Relaxed structures: P63/mmc Hf(0001) on Fm-3m Be2C(111)

7 cells of Hf(0001) on 7 of Be2C(111), with [5-1-40] along [2-31]; the film is strained by −3.9% and −3.9% in the plane and +1.5% along its normal. The learned potential PET-MAD placed the film on the substrate, for up to three pairs of terminations. DFT then relaxed up to 6 Å on each side of the interface, with the rest of the substrate held and the rest of the film rigid, and the same atoms of each slab alone.

The interface (Be112C56Hf35), relaxed in r2SCAN+rVV10:
203
Lattice="-1.5291 7.9457 0 -6.1166 -5.2971 0 0 0 44.8" pbc="T T F"
Be -6.116 -1.764 7.043
Be -3.058 -1.764 7.043
Be -4.587 0.885 7.043
Be -1.529 0.885 7.043
Be -6.116 3.534 7.043
Be -3.058 3.534 7.043
Be -1.529 6.182 7.043
C -6.115 -3.531 7.516
C -4.586 -0.882 7.516
C -1.528 -0.882 7.516
C -6.115 1.767 7.516
C -3.057 1.767 7.516
C -4.586 4.415 7.516
C -1.528 4.415 7.516
Be -6.116 -5.296 8.137
Be -4.586 -2.647 8.137
Be -6.115 0.002 8.137
Be -3.057 0.001 8.137
Be -4.586 2.65 8.137
Be -1.528 2.65 8.137
Be -3.057 5.299 8.137
Be -6.115 -3.53 9.392
Be -4.586 -0.882 9.392
Be -1.528 -0.882 9.392
Be -6.115 1.767 9.392
Be -3.057 1.767 9.392
Be -4.586 4.415 9.392
Be -1.528 4.415 9.392
C -4.587 -2.648 10.028
C -6.116 0.001 10.028
C -3.058 0.001 10.028
C 0 0.001 10.028
C -4.587 2.649 10.028
C -1.529 2.649 10.028
C -3.058 5.298 10.028
Be -6.116 -1.765 10.637
Be -3.058 -1.765 10.637
Be -4.587 0.883 10.637
Be -1.529 0.883 10.637
Be -6.116 3.532 10.637
Be -3.058 3.532 10.637
Be -1.529 6.181 10.637
Be -4.587 -2.649 11.88
Be -6.117 0 11.88
Be -3.058 0 11.88
Be 0 0 11.88
Be -4.587 2.649 11.88
Be -1.529 2.649 11.88
Be -3.058 5.297 11.88
C -6.117 -1.766 12.504
C -3.058 -1.766 12.504
C -4.587 0.883 12.504
C -1.529 0.883 12.504
C -6.117 3.531 12.504
C -3.058 3.531 12.504
C -1.529 6.18 12.504
Be -6.117 -3.531 13.128
Be -4.587 -0.883 13.128
Be -1.529 -0.883 13.128
Be -6.117 1.766 13.128
Be -3.058 1.766 13.128
Be -4.587 4.414 13.128
Be -1.529 4.414 13.128
Be -6.117 -1.766 14.377
Be -3.058 -1.766 14.377
Be -4.587 0.883 14.377
Be -1.529 0.883 14.377
Be -6.117 3.531 14.377
Be -3.058 3.531 14.377
Be -1.529 6.18 14.377
C -6.117 -3.531 15.001
C -4.587 -0.883 15.001
C -1.529 -0.883 15.001
C -6.117 1.766 15.001
C -3.058 1.766 15.001
C -4.587 4.414 15.001
C -1.529 4.414 15.001
Be -4.587 -2.649 15.625
Be -6.117 0 15.625
Be -3.058 0 15.625
Be 0 0 15.625
Be -4.587 2.649 15.625
Be -1.529 2.649 15.625
Be -3.058 5.297 15.625
Be -6.117 -3.531 16.874
Be -4.587 -0.883 16.874
Be -1.529 -0.883 16.874
Be -6.117 1.766 16.874
Be -3.058 1.766 16.874
Be -4.587 4.414 16.874
Be -1.529 4.414 16.874
C -4.587 -2.649 17.498
C -6.117 0 17.498
C -3.058 0 17.498
C 0 0 17.498
C -4.587 2.649 17.498
C -1.529 2.649 17.498
C -3.058 5.297 17.498
Be -6.117 -1.766 18.122
Be -3.058 -1.766 18.122
Be -4.587 0.883 18.122
Be -1.529 0.883 18.122
Be -6.117 3.531 18.122
Be -3.058 3.531 18.122
Be -1.529 6.18 18.122
Be -4.587 -2.649 19.371
Be -6.117 0 19.371
Be -3.058 0 19.371
Be 0 0 19.371
Be -4.587 2.649 19.371
Be -1.529 2.649 19.371
Be -3.058 5.297 19.371
C -6.117 -1.766 19.995
C -3.058 -1.766 19.995
C -4.587 0.883 19.995
C -1.529 0.883 19.995
C -6.117 3.531 19.995
C -3.058 3.531 19.995
C -1.529 6.18 19.995
Be -6.117 -3.531 20.619
Be -4.587 -0.883 20.619
Be -1.529 -0.883 20.619
Be -6.117 1.766 20.619
Be -3.058 1.766 20.619
Be -4.587 4.414 20.619
Be -1.529 4.414 20.619
Be -6.12 -1.765 21.866
Be -3.055 -1.763 21.866
Be -4.585 0.884 21.868
Be -1.531 0.885 21.869
Be -6.116 3.528 21.866
Be -3.058 3.528 21.868
Be -1.529 6.181 21.864
C -6.117 -3.519 22.503
C -4.576 -0.888 22.501
C -1.538 -0.883 22.476
C -6.114 1.774 22.475
C -3.057 1.766 22.512
C -4.597 4.407 22.5
C -1.523 4.407 22.475
Be -4.586 -2.65 23.105
Be -6.104 0.011 23.094
Be -3.051 0.003 23.111
Be -0.017 0.006 23.097
Be -4.589 2.641 23.111
Be -1.533 2.653 23.114
Be -3.054 5.28 23.093
Be -6.134 -3.486 24.404
Be -4.534 -0.888 24.395
Be -1.511 -0.898 24.359
Be -6.138 1.752 24.357
Be -3.065 1.768 24.423
Be -4.613 4.375 24.394
Be -1.527 4.438 24.359
C -0.057 -0.021 24.934
C -6.111 0.06 24.926
C -3.01 5.259 24.924
C -4.581 -2.65 25.107
C -3.048 -0.015 25.062
C -4.605 2.643 25.06
C -1.52 2.667 25.07
Be -4.621 0.833 25.531
Be -1.482 0.883 25.523
Be -3.082 3.587 25.532
Be -2.882 -1.908 25.563
Be -6.076 -1.544 25.558
Be -6.308 3.443 25.554
Be -1.535 6.178 25.579
Hf -3.077 1.781 27.366
Hf -3.739 -1.092 27.64
Hf -6.383 -2.643 27.656
Hf -0.427 -0.166 27.67
Hf -6.075 0.463 27.682
Hf -5.264 3.833 27.677
Hf -2.736 5.048 27.688
Hf -2.424 0.181 30.083
Hf -4.787 1.995 30.095
Hf -2.03 3.152 30.098
Hf -5.661 -4.048 30.258
Hf -5.311 -1.054 30.253
Hf -4.387 5.091 30.287
Hf -1.556 6.182 30.344
Hf -6.352 -2.393 32.816
Hf -3.512 -1.258 32.816
Hf -0.672 -0.123 32.816
Hf -5.915 0.634 32.816
Hf -3.075 1.769 32.816
Hf -5.478 3.661 32.816
Hf -2.638 4.796 32.816
Hf -5.698 -4.038 35.407
Hf -5.261 -1.011 35.407
Hf -2.421 0.124 35.407
Hf -4.824 2.016 35.407
Hf -1.984 3.151 35.407
Hf -4.387 5.043 35.407
Hf -1.547 6.178 35.407
Hf -6.351 -2.399 37.885
Hf -3.511 -1.264 37.885
Hf -0.671 -0.129 37.885
Hf -5.914 0.627 37.885
Hf -3.074 1.763 37.885
Hf -5.477 3.654 37.885
Hf -2.637 4.789 37.885

The strained slab of P63/mmc Hf(0001) alone (Hf35), relaxed in r2SCAN+rVV10:
35
Lattice="-1.5291 7.9457 0 -6.1166 -5.2971 0 0 0 24" pbc="T T F"
Hf -6.329 -2.346 6.926
Hf -3.489 -1.211 6.926
Hf -0.649 -0.076 6.925
Hf -5.891 0.68 6.926
Hf -3.052 1.815 6.926
Hf -5.455 3.707 6.926
Hf -2.615 4.842 6.925
Hf -5.697 -3.999 9.356
Hf -5.26 -0.972 9.356
Hf -2.42 0.163 9.356
Hf -4.823 2.055 9.356
Hf -1.983 3.19 9.355
Hf -4.386 5.082 9.356
Hf -1.547 6.217 9.355
Hf -6.328 -2.387 12
Hf -3.488 -1.252 12
Hf -0.648 -0.117 12
Hf -5.891 0.64 12
Hf -3.051 1.775 12
Hf -5.454 3.667 12
Hf -2.614 4.802 12
Hf -5.674 -4.033 14.592
Hf -5.237 -1.006 14.592
Hf -2.397 0.129 14.592
Hf -4.8 2.021 14.592
Hf -1.96 3.156 14.592
Hf -4.363 5.048 14.592
Hf -1.523 6.183 14.592
Hf -6.327 -2.394 17.07
Hf -3.487 -1.259 17.07
Hf -0.647 -0.124 17.07
Hf -5.89 0.633 17.07
Hf -3.05 1.768 17.07
Hf -5.453 3.66 17.07
Hf -2.613 4.795 17.07
